Relaxed structures: Pm-3m Ni3Si(110) on Fd-3m Mg2GeO4(110)

3 cells of Ni3Si(110) on 1 of Mg2GeO4(110), with [1-11] along [1-10]; the film is strained by −2.9% and −2.9% in the plane and +2.7% along its normal. The learned potential PET-MAD placed the film on the substrate, for up to three pairs of terminations. DFT then relaxed up to 6 Å on each side of the interface, with the rest of the substrate held and the rest of the film rigid, and the same atoms of each slab alone.

The interface (14 Ge, 28 Mg, 45 Ni, 56 O and 15 Si atoms), relaxed in r2SCAN+rVV10:
158
Lattice="5.813 0 0 0 8.2208 0 0 0 46.08" pbc="T T F"
O 2.907 1.043 6.586
Mg 2.905 7.395 6.614
O 2.904 5.51 6.675
Ge 2.905 2.056 7.968
Mg 1.589 5.014 7.989
Mg 4.221 5.012 7.987
O 1.411 7.191 7.99
O 4.403 7.188 7.989
O 1.477 3.071 8.072
O 4.332 3.071 8.074
Ge 0 8.011 8.458
Mg 5.812 3.098 9.366
O 5.811 5.191 9.393
O 2.906 0.982 9.501
O 2.906 5.163 9.546
Mg 2.905 7.173 9.498
O -0.001 1.071 9.577
Ge 5.811 6.112 10.936
O 1.418 7.195 10.911
O 4.393 7.195 10.911
Mg 1.488 1.073 10.968
Mg 4.324 1.074 10.968
O 1.438 3.105 10.961
O 4.374 3.105 10.961
Ge 2.906 4.101 10.953
O 0 1.03 12.404
O 2.907 1.026 12.404
Mg 0 3.083 12.406
O 0 5.136 12.409
O 2.907 5.14 12.409
Mg 2.907 7.193 12.406
Ge 0 0 13.86
Ge 2.907 2.055 13.86
O 1.45 3.085 13.86
O 4.362 3.085 13.86
Mg 1.453 5.138 13.86
Mg 4.36 5.138 13.86
O 1.456 7.191 13.86
O 4.357 7.191 13.86
O 0 1.03 15.316
O 2.907 1.026 15.316
Mg 0 3.083 15.313
O 0 5.136 15.31
O 2.907 5.14 15.31
Mg 2.907 7.193 15.313
Mg 1.453 1.028 16.766
Mg 4.36 1.028 16.766
O 1.45 3.081 16.766
O 4.362 3.081 16.766
Ge 2.907 4.11 16.766
Ge 0 6.166 16.766
O 1.456 7.195 16.766
O 4.357 7.195 16.766
O 0 1.03 18.217
O 2.907 1.026 18.217
Mg 0 3.083 18.22
O 0 5.136 18.222
O 2.907 5.14 18.222
Mg 2.907 7.193 18.22
Ge 0 0 19.673
Ge 2.907 2.055 19.673
O 1.45 3.085 19.673
O 4.362 3.085 19.673
Mg 1.453 5.138 19.673
Mg 4.36 5.138 19.673
O 1.456 7.191 19.673
O 4.357 7.191 19.673
O 0 1.03 21.129
O 2.907 1.026 21.129
Mg 0 3.083 21.126
O 0 5.136 21.123
O 2.907 5.14 21.123
Mg 2.907 7.193 21.126
Ge 2.906 4.088 22.543
Mg 1.443 1.022 22.588
Mg 4.378 1.023 22.588
O 1.449 3.078 22.588
O 4.368 3.083 22.6
Ge 5.812 6.162 22.587
O 1.452 7.185 22.579
O 4.362 7.186 22.572
O 0.007 1.014 24.049
O 2.916 1.037 24.017
O 2.905 5.138 23.972
Mg 2.905 7.2 24.02
Mg 0.02 3.043 24.133
O 0.007 5.136 24.059
Ge 2.92 2.184 25.373
Mg 1.508 5.137 25.404
Mg 4.299 5.117 25.397
O 1.481 3.145 25.506
O 4.394 3.125 25.542
O 4.38 7.132 25.452
O 1.443 7.214 25.509
Ge 5.789 0.056 25.608
O 2.888 5.392 26.823
Mg 2.961 7.437 26.845
O 3.069 1.19 26.862
Ni 5.024 1.41 27.366
Ni 1.861 1.74 28.256
Ni 3.815 4.651 28.309
Ni 1.726 5.692 28.336
Ni 0.108 3.385 28.352
Ni 5.632 7.466 28.354
Ni 3.901 2.47 29.422
Si 0.018 1.17 29.518
Ni 1.969 7.889 29.5
Si 1.959 3.797 29.575
Ni 5.704 5.327 29.634
Si 3.837 6.615 29.579
Ni 3.892 0.454 30.741
Ni 1.936 1.785 30.755
Ni 5.786 3.183 30.79
Ni 3.82 4.497 30.803
Ni 1.904 5.891 30.806
Ni 0.019 7.346 30.827
Si 3.857 2.477 32.041
Ni 3.868 6.598 32.02
Si 1.942 7.971 32.035
Ni 5.803 1.144 32.05
Ni 1.907 3.841 32.059
Si 5.793 5.237 32.057
Ni 3.862 0.428 33.294
Ni 1.927 1.795 33.295
Ni 5.793 3.179 33.306
Ni 3.859 4.546 33.301
Ni 1.926 5.923 33.299
Ni 5.799 7.29 33.308
Si 5.799 1.12 34.554
Ni 3.861 2.49 34.554
Si 1.923 3.861 34.554
Ni 5.799 5.231 34.554
Si 3.861 6.601 34.554
Ni 1.923 7.971 34.554
Ni 3.86 0.436 35.797
Ni 1.925 1.804 35.8
Ni 5.797 3.177 35.797
Ni 3.863 4.544 35.8
Ni 1.922 5.917 35.797
Ni 5.801 7.284 35.8
Ni 5.798 1.121 37.027
Ni 1.923 3.862 37.027
Ni 3.861 6.602 37.027
Si 3.862 2.491 37.06
Si 5.8 5.231 37.06
Si 1.924 7.972 37.06
Ni 3.857 0.438 38.326
Ni 1.924 1.806 38.328
Ni 5.795 3.178 38.326
Ni 3.861 4.546 38.328
Ni 1.919 5.919 38.326
Ni 5.799 7.287 38.328
Si 5.798 1.123 39.406
Si 1.922 3.863 39.406
Si 3.86 6.603 39.406
Ni 3.86 2.492 39.545
Ni 5.798 5.232 39.545
Ni 1.922 7.972 39.545

The strained slab of Pm-3m Ni3Si(110) alone (45 Ni and 15 Si atoms), relaxed in r2SCAN+rVV10:
60
Lattice="5.813 0 0 0 8.2208 0 0 0 25.6" pbc="T T F"
Ni 3.882 0.431 7.177
Ni 1.919 1.819 7.177
Ni 0.006 3.171 7.177
Ni 3.857 4.559 7.177
Ni 1.944 5.912 7.177
Ni 5.795 7.3 7.177
Si 5.807 1.125 8.3
Si 1.932 3.865 8.3
Si 3.87 6.606 8.3
Ni 3.869 2.495 8.352
Ni 5.807 5.235 8.352
Ni 1.932 7.976 8.352
Ni 3.869 0.44 9.631
Ni 1.932 1.81 9.631
Ni 5.807 3.18 9.631
Ni 3.87 4.55 9.631
Ni 1.932 5.92 9.631
Ni 5.807 7.29 9.631
Ni 5.807 1.125 10.865
Si 3.87 2.495 10.865
Ni 1.932 3.865 10.865
Si 5.807 5.235 10.865
Ni 3.87 6.605 10.865
Si 1.932 7.976 10.865
Ni 3.869 0.441 12.131
Ni 1.932 1.809 12.132
Ni 5.806 3.181 12.131
Ni 3.87 4.549 12.132
Ni 1.931 5.922 12.131
Ni 5.808 7.289 12.132
Si 5.807 1.125 13.381
Ni 3.87 2.495 13.381
Si 1.932 3.865 13.381
Ni 5.807 5.235 13.381
Si 3.87 6.605 13.381
Ni 1.932 7.975 13.381
Ni 3.868 0.441 14.624
Ni 1.934 1.808 14.627
Ni 5.806 3.181 14.624
Ni 3.872 4.548 14.627
Ni 1.931 5.921 14.624
Ni 5.809 7.288 14.627
Ni 5.807 1.126 15.854
Si 3.871 2.496 15.886
Ni 1.932 3.866 15.854
Si 5.808 5.236 15.886
Ni 3.87 6.606 15.854
Si 1.933 7.976 15.886
Ni 3.865 0.442 17.153
Ni 1.933 1.81 17.155
Ni 5.803 3.183 17.153
Ni 3.87 4.551 17.155
Ni 1.928 5.923 17.153
Ni 5.808 7.291 17.155
Si 5.806 1.127 18.233
Si 1.931 3.867 18.233
Si 3.868 6.607 18.233
Ni 3.869 2.496 18.372
Ni 5.806 5.236 18.372
Ni 1.931 7.977 18.372

The interface (14 Ge, 28 Mg, 45 Ni, 56 O and 15 Si atoms), relaxed in r2SCAN+rVV10:
158
Lattice="5.813 0 0 0 8.2208 0 0 0 46.08" pbc="T T F"
O 2.907 1.043 6.585
Mg 2.905 7.395 6.613
O 2.904 5.51 6.674
Ge 2.905 2.056 7.967
Mg 1.589 5.014 7.988
Mg 4.221 5.012 7.986
O 1.411 7.191 7.989
O 4.403 7.188 7.987
O 1.477 3.071 8.071
O 4.332 3.071 8.073
Ge 0 8.011 8.457
Mg 5.812 3.098 9.365
O 5.811 5.191 9.392
O 2.906 0.982 9.5
O 2.906 5.163 9.545
Mg 2.905 7.173 9.497
O -0.001 1.071 9.576
Ge 5.811 6.112 10.935
O 1.418 7.195 10.91
O 4.393 7.195 10.91
Mg 1.488 1.073 10.967
Mg 4.324 1.074 10.967
O 1.438 3.105 10.96
O 4.374 3.105 10.96
Ge 2.906 4.101 10.952
O 0 1.03 12.403
O 2.907 1.026 12.403
Mg 0 3.083 12.405
O 0 5.136 12.408
O 2.907 5.14 12.408
Mg 2.907 7.193 12.405
Ge 0 0 13.859
Ge 2.907 2.055 13.859
O 1.45 3.085 13.859
O 4.362 3.085 13.859
Mg 1.453 5.138 13.859
Mg 4.36 5.138 13.859
O 1.456 7.191 13.859
O 4.357 7.191 13.859
O 0 1.03 15.315
O 2.907 1.026 15.315
Mg 0 3.083 15.312
O 0 5.136 15.309
O 2.907 5.14 15.309
Mg 2.907 7.193 15.312
Mg 1.453 1.028 16.765
Mg 4.36 1.028 16.765
O 1.45 3.081 16.765
O 4.362 3.081 16.765
Ge 2.907 4.11 16.765
Ge 0 6.166 16.765
O 1.456 7.195 16.765
O 4.357 7.195 16.765
O 0 1.03 18.216
O 2.907 1.026 18.216
Mg 0 3.083 18.218
O 0 5.136 18.221
O 2.907 5.14 18.221
Mg 2.907 7.193 18.218
Ge 0 0 19.672
Ge 2.907 2.055 19.672
O 1.45 3.085 19.672
O 4.362 3.085 19.672
Mg 1.453 5.138 19.672
Mg 4.36 5.138 19.672
O 1.456 7.191 19.672
O 4.357 7.191 19.672
O 0 1.03 21.128
O 2.907 1.026 21.128
Mg 0 3.083 21.125
O 0 5.136 21.122
O 2.907 5.14 21.122
Mg 2.907 7.193 21.125
Ge 2.904 4.085 22.54
Mg 1.449 1.016 22.575
Mg 4.377 1.016 22.586
O 1.453 3.069 22.578
O 4.365 3.077 22.595
Ge 0.004 6.163 22.582
O 1.459 7.181 22.58
O 4.361 7.18 22.573
O 0.024 0.985 24.007
O 2.912 1.022 24.046
O 0.032 5.133 24.048
O 2.912 5.132 23.97
Mg 2.901 7.189 24.033
Mg 0.015 3.025 24.118
Mg 4.335 5.094 25.339
Ge 2.885 2.197 25.375
Mg 1.544 5.13 25.437
O 4.374 3.092 25.514
O 1.463 3.184 25.46
O 1.47 7.145 25.547
O 4.359 7.111 25.456
Ge 5.802 0.021 25.558
O 2.672 1.29 26.933
O 3.054 5.236 26.885
Mg 2.991 7.474 26.922
Ni 5.322 1.181 27.438
Si 1.58 1.859 28.201
Ni 5.447 3.328 28.44
Si 3.537 4.66 28.391
Si 5.673 7.518 28.574
Ni 1.635 6.096 28.662
Ni 3.462 2.461 29.507
Ni 1.632 3.893 29.537
Ni 1.778 0.088 29.63
Ni 5.451 5.366 29.572
Ni 3.681 6.879 29.585
Ni 5.513 1.313 29.778
Ni 3.549 4.679 30.834
Si 5.532 3.359 30.885
Si 1.655 6.055 30.912
Ni 5.593 7.434 30.941
Si 3.634 0.594 30.968
Ni 1.66 1.976 31.01
Ni 3.639 2.666 32.143
Ni 5.519 5.362 32.14
Ni 3.598 6.737 32.145
Ni 5.552 1.264 32.224
Ni 1.671 4.04 32.168
Ni 1.684 8.105 32.183
Ni 3.603 0.587 33.425
Si 1.679 1.964 33.426
Ni 5.55 3.334 33.429
Si 3.602 4.698 33.416
Ni 1.659 6.066 33.43
Si 5.542 7.43 33.425
Ni 5.544 1.272 34.682
Ni 3.606 2.642 34.682
Ni 1.669 4.012 34.682
Ni 5.544 5.382 34.682
Ni 3.606 6.752 34.682
Ni 1.669 8.122 34.682
Si 3.607 0.588 35.93
Ni 1.669 1.957 35.927
Si 5.545 3.328 35.93
Ni 3.607 4.697 35.927
Si 1.669 6.069 35.93
Ni 5.545 7.438 35.927
Ni 5.543 1.273 37.154
Ni 3.604 2.645 37.157
Ni 1.668 4.013 37.154
Ni 5.542 5.385 37.157
Ni 3.605 6.754 37.154
Ni 1.667 8.125 37.157
Ni 3.606 0.588 38.411
Ni 5.543 3.329 38.411
Ni 1.668 6.069 38.411
Si 1.671 1.959 38.471
Si 3.608 4.699 38.471
Si 5.546 7.439 38.471
Ni 5.563 1.26 39.586
Ni 3.588 2.657 39.591
Ni 1.688 4 39.586
Ni 5.526 5.397 39.591
Ni 3.626 6.74 39.586
Ni 1.65 8.138 39.591

The strained slab of Pm-3m Ni3Si(110) alone (45 Ni and 15 Si atoms), relaxed in r2SCAN+rVV10:
60
Lattice="5.813 0 0 0 8.2208 0 0 0 25.6" pbc="T T F"
Ni 3.622 0.558 7.195
Ni 5.558 3.297 7.195
Ni 1.683 6.038 7.196
Si 1.683 1.928 7.363
Si 3.621 4.668 7.363
Si 5.559 7.408 7.363
Ni 5.555 1.244 8.409
Ni 3.624 2.611 8.408
Ni 1.679 3.984 8.408
Ni 5.562 5.351 8.408
Ni 3.618 6.725 8.408
Ni 1.687 8.092 8.408
Si 3.621 0.557 9.711
Ni 1.683 1.927 9.732
Si 5.559 3.297 9.71
Ni 3.621 4.668 9.731
Si 1.683 6.038 9.71
Ni 5.559 7.407 9.731
Ni 5.557 1.244 10.953
Ni 3.623 2.611 10.953
Ni 1.682 3.985 10.953
Ni 5.56 5.35 10.953
Ni 3.62 6.725 10.953
Ni 1.685 8.091 10.953
Ni 3.621 0.557 12.208
Si 1.684 1.927 12.233
Ni 5.559 3.297 12.208
Si 3.621 4.667 12.233
Ni 1.683 6.037 12.208
Si 5.559 7.407 12.233
Ni 5.559 1.242 13.465
Ni 3.621 2.612 13.465
Ni 1.684 3.982 13.465
Ni 5.559 5.352 13.465
Ni 3.621 6.722 13.465
Ni 1.684 8.092 13.465
Si 3.622 0.558 14.712
Ni 1.684 1.927 14.709
Si 5.56 3.298 14.712
Ni 3.622 4.667 14.709
Si 1.684 6.038 14.712
Ni 5.559 7.407 14.709
Ni 5.558 1.243 15.937
Ni 3.619 2.615 15.94
Ni 1.683 3.983 15.937
Ni 5.557 5.355 15.94
Ni 3.62 6.724 15.937
Ni 1.682 8.095 15.94
Ni 3.621 0.558 17.194
Ni 5.559 3.298 17.194
Ni 1.683 6.039 17.194
Si 1.686 1.929 17.254
Si 3.623 4.669 17.254
Si 5.561 7.409 17.254
Ni 5.578 1.23 18.369
Ni 3.603 2.627 18.373
Ni 1.703 3.97 18.369
Ni 5.54 5.367 18.373
Ni 3.641 6.71 18.369
Ni 1.665 8.108 18.373

The interface (14 Ge, 28 Mg, 45 Ni, 56 O and 15 Si atoms), relaxed in r2SCAN+rVV10:
158
Lattice="5.813 0 0 0 8.2208 0 0 0 48" pbc="T T F"
O 2.907 1.043 7.373
Mg 2.905 7.395 7.401
O 2.904 5.51 7.462
Ge 2.905 2.056 8.755
Mg 1.589 5.014 8.776
Mg 4.221 5.012 8.774
O 1.411 7.191 8.777
O 4.403 7.188 8.776
O 1.477 3.071 8.859
O 4.332 3.071 8.861
Ge 0 8.011 9.245
Mg 5.812 3.098 10.153
O 5.811 5.191 10.18
O 2.906 0.982 10.288
O 2.906 5.163 10.333
Mg 2.905 7.173 10.285
O -0.001 1.071 10.364
O 1.438 3.105 11.748
O 4.374 3.105 11.748
Ge 2.906 4.101 11.74
Ge 5.811 6.112 11.723
O 1.418 7.195 11.698
O 4.393 7.195 11.698
Mg 1.488 1.073 11.755
Mg 4.324 1.074 11.755
O 0 1.03 13.191
O 2.907 1.026 13.191
Mg 0 3.083 13.193
O 0 5.136 13.196
O 2.907 5.14 13.196
Mg 2.907 7.193 13.193
Ge 0 0 14.647
Ge 2.907 2.055 14.647
O 1.45 3.085 14.647
O 4.362 3.085 14.647
Mg 1.453 5.138 14.647
Mg 4.36 5.138 14.647
O 1.456 7.191 14.647
O 4.357 7.191 14.647
O 0 1.03 16.103
O 2.907 1.026 16.103
Mg 0 3.083 16.1
O 0 5.136 16.097
O 2.907 5.14 16.097
Mg 2.907 7.193 16.1
Mg 1.453 1.028 17.553
Mg 4.36 1.028 17.553
O 1.45 3.081 17.553
O 4.362 3.081 17.553
Ge 2.907 4.11 17.553
Ge 0 6.166 17.553
O 1.456 7.195 17.553
O 4.357 7.195 17.553
O 0 1.03 19.004
O 2.907 1.026 19.004
Mg 0 3.083 19.006
O 0 5.136 19.009
O 2.907 5.14 19.009
Mg 2.907 7.193 19.006
Ge 0 0 20.46
Ge 2.907 2.055 20.46
O 1.45 3.085 20.46
O 4.362 3.085 20.46
Mg 1.453 5.138 20.46
Mg 4.36 5.138 20.46
O 1.456 7.191 20.46
O 4.357 7.191 20.46
O 0 1.03 21.916
O 2.907 1.026 21.916
Mg 0 3.083 21.913
O 0 5.136 21.91
O 2.907 5.14 21.91
Mg 2.907 7.193 21.913
Ge 2.899 4.082 23.329
Mg 1.45 1.042 23.382
Mg 4.376 1.018 23.384
O 1.443 3.077 23.371
O 4.365 3.081 23.409
Ge 0.002 6.174 23.354
O 1.449 7.205 23.375
O 4.355 7.183 23.356
O 2.891 5.152 24.748
O 0.009 1 24.84
O 2.923 1.049 24.834
O 0.045 5.122 24.794
Mg 2.865 7.216 24.817
Mg 0.017 3.021 24.953
Mg 4.356 5.205 26.046
Ge 2.952 2.165 26.241
Mg 1.52 5.037 26.184
O 4.333 7.144 26.188
O 1.498 3.1 26.286
Ge 5.761 0.072 26.417
O 4.37 3.244 26.397
O 1.377 7.082 26.435
O 3.088 1.101 27.631
O 2.922 5.3 27.729
Mg 2.988 7.389 27.657
Ni 4.596 4.247 28.383
Ni 4.997 0.756 28.49
Ni 0.728 6.124 28.465
Si 2.705 5.232 29.473
Ni 2.705 1.258 29.577
Ni 0.779 3.906 29.581
Ni 4.656 6.659 29.667
Si 0.773 8.064 29.717
Si 4.661 2.573 29.833
Ni 2.674 7.287 30.716
Ni 0.771 1.872 30.848
Ni 2.689 3.314 30.845
Ni 4.616 4.637 30.845
Ni 4.608 0.493 30.901
Ni 0.796 5.921 30.884
Si 2.7 1.19 32.05
Si 0.772 3.93 32.125
Si 4.649 6.673 32.118
Ni 0.78 8.027 32.111
Ni 4.649 2.569 32.157
Ni 2.73 5.323 32.162
Ni 4.652 0.507 33.385
Ni 0.788 1.866 33.375
Ni 2.712 3.24 33.38
Ni 4.662 4.621 33.376
Ni 0.779 5.992 33.386
Ni 2.717 7.386 33.353
Ni 2.712 1.19 34.633
Si 4.649 2.56 34.633
Ni 0.774 3.93 34.633
Si 2.712 5.301 34.633
Ni 4.649 6.671 34.633
Si 0.774 8.041 34.633
Ni 4.653 0.507 35.87
Ni 0.78 1.879 35.884
Ni 2.715 3.248 35.87
Ni 4.655 4.62 35.884
Ni 0.778 5.988 35.87
Ni 2.717 7.36 35.884
Si 2.71 1.187 37.132
Ni 4.658 2.566 37.12
Si 0.773 3.927 37.132
Ni 2.721 5.307 37.12
Si 4.648 6.668 37.132
Ni 0.783 8.047 37.12
Ni 4.613 0.479 38.339
Ni 2.675 3.219 38.339
Ni 0.738 5.96 38.339
Ni 0.761 1.866 38.433
Ni 4.636 4.606 38.433
Ni 2.699 7.347 38.433
Si 4.697 2.592 39.529
Si 2.759 5.333 39.529
Si 0.822 8.073 39.529
Ni 2.722 1.195 39.697
Ni 0.784 3.935 39.697
Ni 4.66 6.676 39.697
Ni 4.965 0.728 40.677
Ni 3.028 3.468 40.677
Ni 1.09 6.209 40.677

The strained slab of Pm-3m Ni3Si(110) alone (45 Ni and 15 Si atoms), relaxed in r2SCAN+rVV10:
60
Lattice="5.813 0 0 0 8.2208 0 0 0 25.6" pbc="T T F"
Ni 4.529 4.568 6.7
Ni 0.847 6.101 6.708
Ni 5 0.729 6.766
Ni 4.586 6.738 7.746
Ni 2.758 1.149 7.753
Ni 0.78 3.93 7.773
Si 2.692 5.314 7.811
Si 4.645 2.615 7.858
Si 0.838 8.035 7.884
Ni 0.774 1.862 8.973
Ni 2.713 3.251 8.973
Ni 2.694 7.332 9.02
Ni 4.624 0.489 9.106
Ni 4.636 4.66 9.074
Ni 0.74 5.992 9.083
Si 2.701 1.207 10.296
Ni 4.654 2.576 10.289
Si 0.776 3.92 10.291
Ni 2.696 5.296 10.309
Si 4.639 6.685 10.326
Ni 0.78 8.059 10.321
Ni 2.71 3.245 11.549
Ni 4.643 0.523 11.572
Ni 0.77 1.89 11.551
Ni 4.644 4.623 11.563
Ni 0.768 5.988 11.565
Ni 2.711 7.362 11.56
Ni 2.705 1.197 12.816
Si 4.643 2.567 12.816
Ni 0.768 3.937 12.816
Si 2.705 5.307 12.816
Ni 4.643 6.677 12.816
Si 0.768 8.048 12.816
Ni 4.646 0.514 14.053
Ni 0.773 1.886 14.067
Ni 2.709 3.255 14.053
Ni 4.648 4.626 14.067
Ni 0.771 5.995 14.053
Ni 2.711 7.367 14.067
Si 2.704 1.194 15.314
Ni 4.652 2.573 15.302
Si 0.766 3.934 15.314
Ni 2.714 5.313 15.302
Si 4.641 6.674 15.314
Ni 0.776 8.054 15.302
Ni 4.606 0.486 16.522
Ni 2.669 3.226 16.522
Ni 0.731 5.966 16.522
Ni 0.754 1.873 16.616
Ni 4.63 4.613 16.616
Ni 2.692 7.353 16.616
Si 4.69 2.599 17.712
Si 2.753 5.34 17.712
Si 0.815 8.08 17.712
Ni 2.716 1.202 17.879
Ni 0.778 3.942 17.879
Ni 4.653 6.682 17.879
Ni 4.959 0.735 18.86
Ni 3.021 3.475 18.86
Ni 1.084 6.215 18.86
